Relaxed structures from a DFT study of P at the (10-13)[1-210] symmetric tilt grain boundary in hcp Ru

They can include metastable forms and reference structures, such as a clean host or a free molecule. Learned potentials proposed many of the starting structures, and made any amorphous part.

A bicrystal and its third vector (PRu131), relaxed in r2SCAN:
132
Lattice="8.1123 0 0 4.0562 8.2173 -0.0035 -0.0001 -0.0114 26.9222" pbc="T T T"
Ru 2.029 3.55 0
Ru 4.731 3.55 0
Ru 7.436 3.55 -0.002
Ru 4.734 7.321 0
Ru 7.436 7.322 0
Ru 10.139 7.321 0
Ru 2.029 1.072 1.257
Ru 4.731 1.072 1.257
Ru 7.436 1.073 1.257
Ru 3.38 5.484 1.333
Ru 6.085 5.486 1.334
Ru 8.787 5.486 1.334
Ru 3.38 3.083 2.325
Ru 6.083 3.082 2.325
Ru 8.789 3.082 2.325
Ru 4.732 7.543 2.616
Ru 7.436 7.543 2.62
Ru 10.14 7.543 2.616
Ru 4.73 5.101 3.574
Ru 7.436 5.101 3.576
Ru 10.142 5.101 3.574
Ru 2.028 1.345 3.842
Ru 4.733 1.345 3.842
Ru 7.436 1.347 3.843
Ru 6.082 7.103 4.817
Ru 8.79 7.103 4.817
Ru 11.492 7.103 4.819
Ru 3.38 3.33 5.017
Ru 6.085 3.339 5
Ru 8.787 3.339 5
Ru 0.675 0.89 6.04
Ru 3.38 0.892 6.042
Ru 6.085 0.89 6.04
Ru 4.733 5.332 6.227
Ru 7.436 5.33 6.233
Ru 10.14 5.332 6.227
Ru 2.028 2.894 7.245
Ru 4.732 2.894 7.245
Ru 7.436 2.893 7.245
Ru 6.082 7.328 7.437
Ru 8.791 7.328 7.437
Ru 11.492 7.324 7.45
Ru 3.38 4.877 8.479
Ru 6.084 4.888 8.476
Ru 8.789 4.888 8.476
Ru 0.681 1.116 8.656
Ru 3.38 1.123 8.677
Ru 6.079 1.116 8.656
Ru 4.732 6.88 9.634
Ru 10.14 6.88 9.633
Ru 7.436 6.894 9.651
Ru 2.024 3.123 9.89
Ru 4.736 3.123 9.89
Ru 7.436 3.129 9.9
Ru 7.436 0.694 10.842
Ru 2.035 0.66 10.87
Ru 4.725 0.661 10.869
Ru 3.38 5.123 11.155
Ru 6.072 5.143 11.162
Ru 8.801 5.144 11.162
Ru 3.38 2.708 12.134
Ru 6.089 2.731 12.126
Ru 8.784 2.731 12.126
P 7.436 7.005 12.129
Ru 4.673 7.133 12.216
Ru 10.2 7.134 12.216
Ru 2.002 0.924 13.48
Ru 4.758 0.924 13.48
Ru 7.436 0.896 13.454
Ru 7.436 4.632 13.496
Ru 4.725 4.654 13.473
Ru 10.147 4.654 13.474
Ru 7.436 7.117 14.53
Ru 4.72 7.12 14.713
Ru 10.152 7.12 14.713
Ru 3.38 2.712 14.796
Ru 6.079 2.705 14.78
Ru 8.793 2.705 14.78
Ru 3.38 5.115 15.788
Ru 6.081 5.116 15.772
Ru 8.791 5.116 15.772
Ru 2.035 0.64 16.055
Ru 4.725 0.64 16.055
Ru 7.436 0.661 16.073
Ru 2.026 3.096 17.035
Ru 4.734 3.096 17.035
Ru 7.436 3.098 17.024
Ru 7.436 6.865 17.241
Ru 4.737 6.859 17.293
Ru 10.135 6.859 17.293
Ru 0.681 1.097 18.265
Ru 3.38 1.099 18.261
Ru 6.079 1.097 18.265
Ru 6.089 4.86 18.442
Ru 8.783 4.86 18.442
Ru 3.38 4.861 18.456
Ru 6.092 7.304 19.472
Ru 8.78 7.304 19.472
Ru 11.492 7.3 19.477
Ru 2.026 2.871 19.677
Ru 4.734 2.871 19.677
Ru 7.436 2.87 19.681
Ru 4.734 5.311 20.696
Ru 7.436 5.306 20.69
Ru 10.138 5.311 20.696
Ru 0.676 0.867 20.887
Ru 3.38 0.873 20.889
Ru 6.084 0.867 20.887
Ru 3.38 3.315 21.918
Ru 6.085 3.315 21.922
Ru 8.788 3.315 21.922
Ru 6.083 7.08 22.099
Ru 8.789 7.08 22.099
Ru 11.492 7.079 22.103
Ru 2.028 1.321 23.08
Ru 4.732 1.321 23.08
Ru 7.436 1.321 23.08
Ru 4.733 5.077 23.347
Ru 7.436 5.077 23.349
Ru 10.139 5.077 23.347
Ru 4.733 7.52 24.305
Ru 7.436 7.519 24.301
Ru 10.14 7.52 24.305
Ru 3.38 3.059 24.599
Ru 6.085 3.06 24.599
Ru 8.788 3.06 24.599
Ru 3.38 5.462 25.59
Ru 6.083 5.463 25.591
Ru 8.789 5.463 25.591
Ru 2.03 1.048 25.665
Ru 4.73 1.048 25.665
Ru 7.436 1.049 25.666

A bicrystal and its third vector (PRu43), relaxed in r2SCAN:
44
Lattice="2.7041 0 0 -1.3521 8.2173 -0.0062 0 -0.0202 26.8377" pbc="T T T"
Ru 2.028 3.551 0.001
Ru -0.676 7.323 0.004
Ru 2.028 1.078 1.258
Ru 0.676 5.487 1.333
Ru 0.676 3.087 2.329
Ru -0.676 7.547 2.617
Ru -0.676 5.105 3.575
Ru 2.028 1.345 3.848
Ru 0.676 7.1 4.812
Ru 0.676 3.338 5.009
Ru 0.676 0.894 6.054
Ru -0.676 5.333 6.231
Ru 2.028 2.896 7.24
Ru 0.676 7.325 7.427
Ru 0.676 4.887 8.488
Ru 0.676 1.127 8.68
Ru -0.676 6.902 9.609
Ru 2.028 3.123 9.875
Ru 2.028 0.61 10.898
Ru 0.676 5.2 11.196
Ru 0.676 2.731 12.087
P -0.675 7.017 12.089
Ru 2.028 0.939 13.44
Ru -0.676 4.62 13.476
Ru -0.676 7.106 14.467
Ru 0.676 2.68 14.727
Ru 0.676 5.096 15.711
Ru 2.028 0.61 15.985
Ru 2.028 3.081 16.969
Ru -0.676 6.853 17.172
Ru 0.676 1.081 18.184
Ru 0.676 4.843 18.366
Ru 0.676 7.281 19.386
Ru 2.028 2.857 19.605
Ru -0.676 5.293 20.616
Ru 0.676 0.846 20.804
Ru 0.676 3.295 21.838
Ru 0.676 7.06 22.016
Ru 2.028 1.302 22.998
Ru -0.676 5.06 23.271
Ru -0.676 7.503 24.221
Ru 0.676 3.047 24.519
Ru 0.676 5.447 25.511
Ru 2.028 1.033 25.583
